Relaxed structures from a DFT study of As on Ge's site at the intrinsic stacking fault on (111) in Ge (Fd-3m)

They can include metastable forms, forms that only their symmetry keeps from distorting, and reference structures, such as a clean host or a free molecule. Many lattices were held, and may come from another functional. Learned potentials proposed many of the starting structures, and made any amorphous part.

A periodic cell with the fault and a point defect at one site (1 As and 191 Ge atoms, charge +1), relaxed in r2SCAN:
192
Lattice="12.0491 -6.9566 0 0 13.9131 0 0 0 26.2725" pbc="T T T"
Ge 6.023 -3.478 2.443
Ge 10.032 -3.473 2.449
Ge 4.026 0.004 2.449
Ge 8.032 -0.001 2.442
Ge 2.017 3.484 2.449
Ge 6.026 3.478 2.443
Ge 10.04 3.467 2.449
Ge 0 6.954 2.443
Ge 4.016 6.956 2.442
Ge 8.023 6.96 2.449
Ge 2.009 10.424 2.449
Ge 0 -0.001 2.487
Ge 8.029 -4.636 3.269
Ge 2.028 -1.171 3.258
Ge 6.03 -1.162 3.267
Ge 10.041 -1.154 3.267
Ge 0.001 2.341 3.258
Ge 4.021 2.321 3.268
Ge 8.029 2.315 3.267
Ge 2.009 5.803 3.267
Ge 6.019 5.794 3.267
Ge 10.022 5.786 3.258
Ge 0 9.27 3.269
Ge 4.021 9.272 3.267
Ge 8.031 -4.637 5.727
Ge 2.002 -1.156 5.724
Ge 6.025 -1.159 5.725
Ge 10.04 -1.16 5.725
Ge 0 2.312 5.724
Ge 4.018 2.32 5.727
Ge 8.033 2.318 5.725
Ge 2.009 5.797 5.725
Ge 6.024 5.798 5.725
Ge 10.046 5.8 5.724
Ge 0 9.273 5.727
Ge 4.016 9.274 5.725
Ge 10.039 -5.796 6.543
Ge 4.016 -2.318 6.537
Ge 8.033 -2.318 6.543
Ge 2.011 1.161 6.543
Ge 6.026 1.159 6.543
Ge 10.041 1.159 6.543
Ge 0 4.637 6.537
Ge 4.017 4.638 6.543
Ge 8.034 4.638 6.537
Ge 2.009 8.116 6.543
Ge 6.024 8.116 6.543
Ge 0 11.592 6.543
Ge 10.04 -5.797 9
Ge 4.013 -2.317 8.996
Ge 8.031 -2.319 9
Ge 2.007 1.159 9
Ge 6.024 1.159 9
Ge 10.04 1.159 9
Ge -0.001 4.635 8.996
Ge 4.016 4.638 9
Ge 8.034 4.639 8.996
Ge 12.048 4.638 9
Ge 2.007 8.116 9
Ge 6.023 8.116 9
Ge 6.023 -3.477 9.817
Ge 10.041 -3.478 9.819
Ge 0 0 9.82
Ge 4.016 0 9.819
Ge 8.032 0 9.82
Ge 2.008 3.479 9.819
Ge 6.026 3.479 9.817
Ge 10.04 3.479 9.819
Ge 0 6.956 9.817
Ge 4.016 6.957 9.82
Ge 8.032 6.957 9.819
Ge 2.008 10.435 9.819
Ge 6.024 -3.476 12.294
Ge 10.042 -3.477 12.296
Ge 0 0.002 12.296
Ge 4.017 0.001 12.296
Ge 8.033 0.002 12.295
Ge 2.008 3.48 12.296
Ge 6.026 3.48 12.294
Ge 10.041 3.48 12.296
Ge 0 6.957 12.294
Ge 4.017 6.958 12.295
Ge 8.033 6.958 12.296
Ge 2.009 10.437 12.296
Ge 10.04 -5.796 13.119
Ge 4.016 -2.318 13.12
Ge 8.032 -2.318 13.118
Ge 2.008 1.161 13.119
Ge 6.024 1.161 13.118
Ge 10.041 1.16 13.118
Ge -0.001 4.639 13.12
Ge 4.016 4.638 13.118
Ge 8.032 4.638 13.12
Ge 2.007 8.117 13.118
Ge 6.024 8.117 13.118
Ge -0.001 11.595 13.119
Ge 10.041 -5.795 15.595
Ge 4.018 -2.318 15.597
Ge 8.033 -2.317 15.594
Ge 2.009 1.162 15.595
Ge 6.025 1.161 15.594
Ge 10.041 1.161 15.594
Ge 0 4.641 15.597
Ge 4.017 4.64 15.594
Ge 8.032 4.639 15.597
Ge 2.008 8.118 15.594
Ge 6.025 8.118 15.594
Ge 0 11.595 15.595
Ge 6.027 -3.477 16.417
Ge 10.041 -3.476 16.415
Ge 0.001 0.002 16.413
Ge 4.018 0.002 16.415
Ge 8.034 0.002 16.414
Ge 2.01 3.481 16.415
Ge 6.024 3.479 16.417
Ge 10.042 3.48 16.415
Ge 0.001 6.961 16.417
Ge 4.017 6.959 16.414
Ge 8.033 6.959 16.415
Ge 2.009 10.437 16.415
Ge 6.026 -3.478 18.875
Ge 10.04 -3.475 18.872
Ge -0.001 0.001 18.869
Ge 4.018 0.001 18.871
Ge 8.032 0.001 18.871
Ge 2.009 3.482 18.871
Ge 6.022 3.478 18.875
Ge 10.039 3.478 18.872
Ge -0.001 6.961 18.875
Ge 4.016 6.958 18.871
Ge 8.03 6.958 18.872
Ge 2.009 10.434 18.872
Ge 8.037 -4.638 19.693
Ge 2.009 -1.158 19.682
Ge 6.026 -1.159 19.689
Ge 10.041 -1.156 19.689
Ge 0 2.321 19.682
Ge 4.013 2.318 19.693
Ge 8.031 2.319 19.689
Ge 2.008 5.801 19.689
Ge 6.023 5.798 19.689
Ge 10.04 5.798 19.682
Ge 0 9.281 19.693
Ge 4.018 9.276 19.689
Ge 2.017 -1.164 22.141
Ge 6.027 -1.159 22.148
Ge 10.04 -1.157 22.148
Ge 0 2.33 22.141
Ge 8.031 2.318 22.148
Ge 2.009 5.8 22.148
Ge 6.022 5.797 22.148
Ge 10.031 5.793 22.141
Ge 4.018 9.274 22.148
Ge 8.03 -4.636 22.156
Ge 4.018 2.321 22.156
Ge 0 9.274 22.156
Ge 10.052 -5.802 22.951
Ge 4.022 -2.321 22.967
Ge 8.035 -2.316 22.97
Ge 1.998 1.154 22.951
Ge 6.025 1.157 22.97
Ge 10.038 1.162 22.97
Ge 0 4.645 22.967
Ge 4.014 4.64 22.97
Ge 8.027 4.635 22.967
Ge 2.011 8.118 22.97
Ge 6.025 8.114 22.97
Ge 0 11.608 22.952
Ge 10.003 -5.776 25.415
Ge 4.026 -2.325 25.423
Ge 8.033 -2.322 25.427
Ge 2.045 1.181 25.415
Ge 6.021 1.16 25.427
Ge 10.043 1.161 25.427
Ge 0 4.648 25.423
Ge 4.016 4.635 25.427
Ge 8.023 4.632 25.423
Ge 2.006 8.118 25.427
Ge 6.027 8.117 25.427
Ge 0 11.551 25.416
Ge 6.03 -3.481 26.258
Ge 10.053 -3.462 26.267
As 0.001 0.001 26.253
Ge 4.025 -0.018 26.267
Ge 8.033 0 26.257
Ge 1.997 3.495 26.267
Ge 6.02 3.476 26.258
Ge 10.021 3.48 26.267
Ge 8.025 6.939 26.267
Ge 0 6.963 26.258
Ge 4.017 6.957 26.257
Ge 2.029 10.437 26.266
